Relaxed structures: P4/nmm TaMoN(001) on Fm-3m Au(100)

8 cells of TaMoN(001) on 9 of Au(100), with [1-10] along [011]; the film is strained by +0.4% and +0.4% in the plane and −0.1% along its normal. The learned potential PET-MAD placed the film on the substrate, for up to three pairs of terminations. DFT then relaxed up to 6 Å on each side of the interface, with the rest of the substrate held and the rest of the film rigid, and the same atoms of each slab alone.

The interface (54 Au, 32 Mo, 32 N and 32 Ta atoms), relaxed in r2SCAN+rVV10:
150
Lattice="8.722 0 0 0 8.722 0 0 0 40.32" pbc="T T F"
Au 1.456 1.448 6.946
Au 4.364 1.448 6.946
Au 7.271 1.448 6.946
Au 1.456 4.355 6.946
Au 4.364 4.355 6.946
Au 7.271 4.355 6.946
Au 1.456 7.262 6.946
Au 4.364 7.262 6.946
Au 7.271 7.262 6.946
Au 0.001 2.9 8.983
Au 2.908 2.9 8.983
Au 5.816 2.9 8.983
Au 0.001 5.807 8.983
Au 2.908 5.807 8.983
Au 5.816 5.807 8.983
Au 0.001 8.715 8.983
Au 2.908 8.715 8.983
Au 5.816 8.715 8.983
Au 1.46 1.457 11.05
Au 4.368 1.457 11.05
Au 7.275 1.457 11.05
Au 1.46 4.364 11.05
Au 4.368 4.364 11.05
Au 7.275 4.364 11.05
Au 1.46 7.271 11.05
Au 4.368 7.271 11.05
Au 7.275 7.271 11.05
Au 0.007 0.007 13.089
Au 2.921 0.013 13.102
Au 5.814 0.013 13.101
Au 0.007 2.91 13.089
Au 2.921 2.906 13.102
Au 5.813 2.905 13.1
Au 0.009 5.821 13.091
Au 2.916 5.821 13.09
Au 5.819 5.821 13.089
Au 1.467 1.46 15.137
Au 7.266 1.46 15.135
Au 1.462 4.367 15.111
Au 4.367 4.359 15.136
Au 7.274 4.366 15.105
Au 1.461 7.276 15.115
Au 4.367 7.282 15.137
Au 7.274 7.277 15.109
Au 4.369 1.461 15.183
Au 0 2.944 17.122
Au 2.888 5.819 17.134
Au 5.852 5.818 17.119
Au 0.002 8.702 17.13
Au 2.912 0.005 17.2
Au 5.822 0.008 17.201
Au 2.913 2.916 17.201
Au 5.819 2.912 17.204
Au 0.011 5.824 17.175
N 4.282 1.413 19.745
N 8.638 1.412 19.709
N 2.09 3.601 19.709
N 6.468 3.6 19.699
N 4.28 5.771 19.708
N 8.639 5.772 19.663
N 2.089 7.943 19.714
N 6.468 7.945 19.705
Ta 2.111 1.41 19.898
Ta 6.448 1.411 19.907
Ta 4.278 3.58 19.905
Ta 8.642 3.585 19.918
Ta 2.103 5.773 19.92
Ta 6.453 5.773 19.917
Ta 4.277 7.965 19.901
Ta 8.642 7.958 19.92
Mo 4.278 1.411 21.849
Mo 8.641 1.411 21.84
Mo 2.101 3.589 21.839
Mo 6.457 3.59 21.837
Mo 4.279 5.772 21.84
Mo 8.64 5.772 21.832
Mo 2.101 7.955 21.841
Mo 6.457 7.955 21.838
Mo 2.097 1.411 23.335
Mo 6.46 1.411 23.334
Mo 4.279 3.592 23.334
Mo 8.639 3.592 23.33
Mo 2.097 5.771 23.33
Mo 6.46 5.771 23.33
Mo 4.279 7.951 23.335
Mo 8.639 7.951 23.33
Ta 4.28 1.412 25.166
Ta 8.641 1.412 25.166
Ta 2.099 3.593 25.166
Ta 6.461 3.593 25.166
Ta 4.28 5.773 25.166
Ta 8.641 5.773 25.166
Ta 2.099 7.954 25.166
Ta 6.461 7.954 25.166
N 2.099 1.412 25.504
N 6.461 1.412 25.504
N 4.28 3.593 25.504
N 8.641 3.593 25.504
N 2.099 5.773 25.504
N 6.461 5.773 25.504
N 4.28 7.954 25.504
N 8.641 7.954 25.504
N 4.28 1.412 27.419
N 8.641 1.412 27.419
N 2.099 3.593 27.419
N 6.461 3.593 27.419
N 4.28 5.773 27.419
N 8.641 5.773 27.419
N 2.099 7.954 27.419
N 6.461 7.954 27.419
Ta 2.099 1.412 27.758
Ta 6.461 1.412 27.758
Ta 4.28 3.593 27.758
Ta 8.641 3.593 27.758
Ta 2.099 5.773 27.758
Ta 6.461 5.773 27.758
Ta 4.28 7.954 27.758
Ta 8.641 7.954 27.758
Mo 4.273 1.408 29.59
Mo 8.634 1.408 29.59
Mo 2.092 3.588 29.59
Mo 6.454 3.588 29.59
Mo 4.273 5.769 29.59
Mo 8.634 5.769 29.59
Mo 2.092 7.949 29.59
Mo 6.454 7.949 29.59
Mo 2.095 1.408 31.072
Mo 6.456 1.408 31.072
Mo 4.276 3.588 31.072
Mo 8.637 3.588 31.072
Mo 2.095 5.769 31.072
Mo 6.456 5.769 31.072
Mo 4.276 7.949 31.072
Mo 8.637 7.949 31.072
Ta 4.277 1.408 32.897
Ta 8.638 1.408 32.897
Ta 2.096 3.589 32.897
Ta 6.457 3.589 32.897
Ta 4.277 5.769 32.897
Ta 8.638 5.769 32.897
Ta 2.096 7.95 32.897
Ta 6.457 7.95 32.897
N 2.096 1.407 33.26
N 6.457 1.407 33.26
N 4.276 3.587 33.26
N 8.637 3.587 33.26
N 2.096 5.768 33.26
N 6.457 5.768 33.26
N 4.276 7.948 33.26
N 8.637 7.948 33.26

The strained slab of P4/nmm TaMoN(001) alone (32 Mo, 32 N and 32 Ta atoms), relaxed in r2SCAN+rVV10:
96
Lattice="8.722 0 0 0 8.722 0 0 0 26.88" pbc="T T F"
N 4.281 1.413 6.633
N 8.642 1.413 6.633
N 2.101 3.594 6.633
N 6.462 3.594 6.633
N 4.281 5.774 6.633
N 8.642 5.774 6.633
N 2.101 7.955 6.633
N 6.462 7.955 6.633
Ta 2.101 1.414 7.018
Ta 6.462 1.414 7.018
Ta 4.282 3.595 7.018
Ta 8.643 3.595 7.018
Ta 2.101 5.775 7.018
Ta 6.462 5.775 7.018
Ta 4.282 7.956 7.018
Ta 8.643 7.956 7.018
Mo 4.281 1.413 8.823
Mo 8.642 1.413 8.823
Mo 2.1 3.594 8.823
Mo 6.461 3.594 8.823
Mo 4.281 5.774 8.823
Mo 8.642 5.774 8.823
Mo 2.1 7.955 8.823
Mo 6.461 7.955 8.823
Mo 2.1 1.413 10.316
Mo 6.462 1.413 10.316
Mo 4.281 3.594 10.316
Mo 8.642 3.594 10.316
Mo 2.1 5.774 10.316
Mo 6.462 5.774 10.316
Mo 4.281 7.955 10.316
Mo 8.642 7.955 10.316
Ta 4.281 1.413 12.145
Ta 8.642 1.413 12.145
Ta 2.1 3.594 12.145
Ta 6.461 3.594 12.145
Ta 4.281 5.774 12.145
Ta 8.642 5.774 12.145
Ta 2.1 7.955 12.145
Ta 6.461 7.955 12.145
N 2.1 1.413 12.483
N 6.461 1.413 12.483
N 4.281 3.594 12.483
N 8.642 3.594 12.483
N 2.1 5.774 12.483
N 6.461 5.774 12.483
N 4.281 7.955 12.483
N 8.642 7.955 12.483
N 4.281 1.413 14.398
N 8.642 1.413 14.398
N 2.1 3.594 14.398
N 6.461 3.594 14.398
N 4.281 5.774 14.398
N 8.642 5.774 14.398
N 2.1 7.955 14.398
N 6.461 7.955 14.398
Ta 2.1 1.413 14.736
Ta 6.461 1.413 14.736
Ta 4.281 3.594 14.736
Ta 8.642 3.594 14.736
Ta 2.1 5.774 14.736
Ta 6.461 5.774 14.736
Ta 4.281 7.955 14.736
Ta 8.642 7.955 14.736
Mo 4.274 1.409 16.569
Mo 8.635 1.409 16.569
Mo 2.093 3.59 16.569
Mo 6.454 3.59 16.569
Mo 4.274 5.77 16.569
Mo 8.635 5.77 16.569
Mo 2.093 7.951 16.569
Mo 6.454 7.951 16.569
Mo 2.096 1.409 18.05
Mo 6.457 1.409 18.05
Mo 4.276 3.589 18.05
Mo 8.637 3.589 18.05
Mo 2.096 5.77 18.05
Mo 6.457 5.77 18.05
Mo 4.276 7.95 18.05
Mo 8.637 7.95 18.05
Ta 4.278 1.41 19.875
Ta 8.639 1.41 19.875
Ta 2.097 3.59 19.875
Ta 6.458 3.59 19.875
Ta 4.278 5.771 19.875
Ta 8.639 5.771 19.875
Ta 2.097 7.951 19.875
Ta 6.458 7.951 19.875
N 2.096 1.408 20.238
N 6.457 1.408 20.238
N 4.277 3.589 20.238
N 8.638 3.589 20.238
N 2.096 5.769 20.238
N 6.457 5.769 20.238
N 4.277 7.95 20.238
N 8.638 7.95 20.238
